Relaxed structures from a DFT study of the gas-phase ligand exchange HfF4 + SiH3N(CH3)2 → Hf(N(CH3)2)F3 + SiH3F

They can include metastable forms and fragments. Learned potentials proposed many of the starting structures.

A free molecule (2 C, 3 F, 6 H, 1 Hf and 1 N atoms, singlet), relaxed in ωB97X-D3(BJ):
13
pbc="F F F"
Hf 1.818 -0.119 -0.134
C -0.9 0.335 -1.085
H -0.207 0.479 -1.937
H -1.461 1.279 -0.962
H -1.611 -0.459 -1.379
N -0.166 -0.019 0.121
C -1.003 -0.227 1.286
H -1.577 0.685 1.538
H -0.386 -0.491 2.159
H -1.727 -1.047 1.121
F 2.185 -1.426 -1.495
F 2.609 -0.577 1.55
F 2.425 1.586 -0.783

The reactants' complex (2 C, 4 F, 9 H, 1 Hf, 1 N and 1 Si atoms, singlet), relaxed in ωB97X-D3(BJ):
18
pbc="F F F"
Hf 2.045 -0.209 -0.265
F 1.65 1.423 -1.234
F 2.058 -0.144 1.659
F 1.575 -1.914 -1.034
F 3.938 -0.251 -0.596
C -1.001 -0.376 -1.272
H -0.774 -1.416 -1.549
H -0.624 0.292 -2.058
H -2.096 -0.257 -1.2
N -0.341 -0.054 0.015
C -0.748 -1.024 1.058
H -0.376 -2.026 0.794
H -1.846 -1.068 1.15
H -0.316 -0.735 2.026
Si -0.702 1.623 0.518
H 0.391 2.087 1.399
H -1.981 1.586 1.274
H -0.853 2.462 -0.686
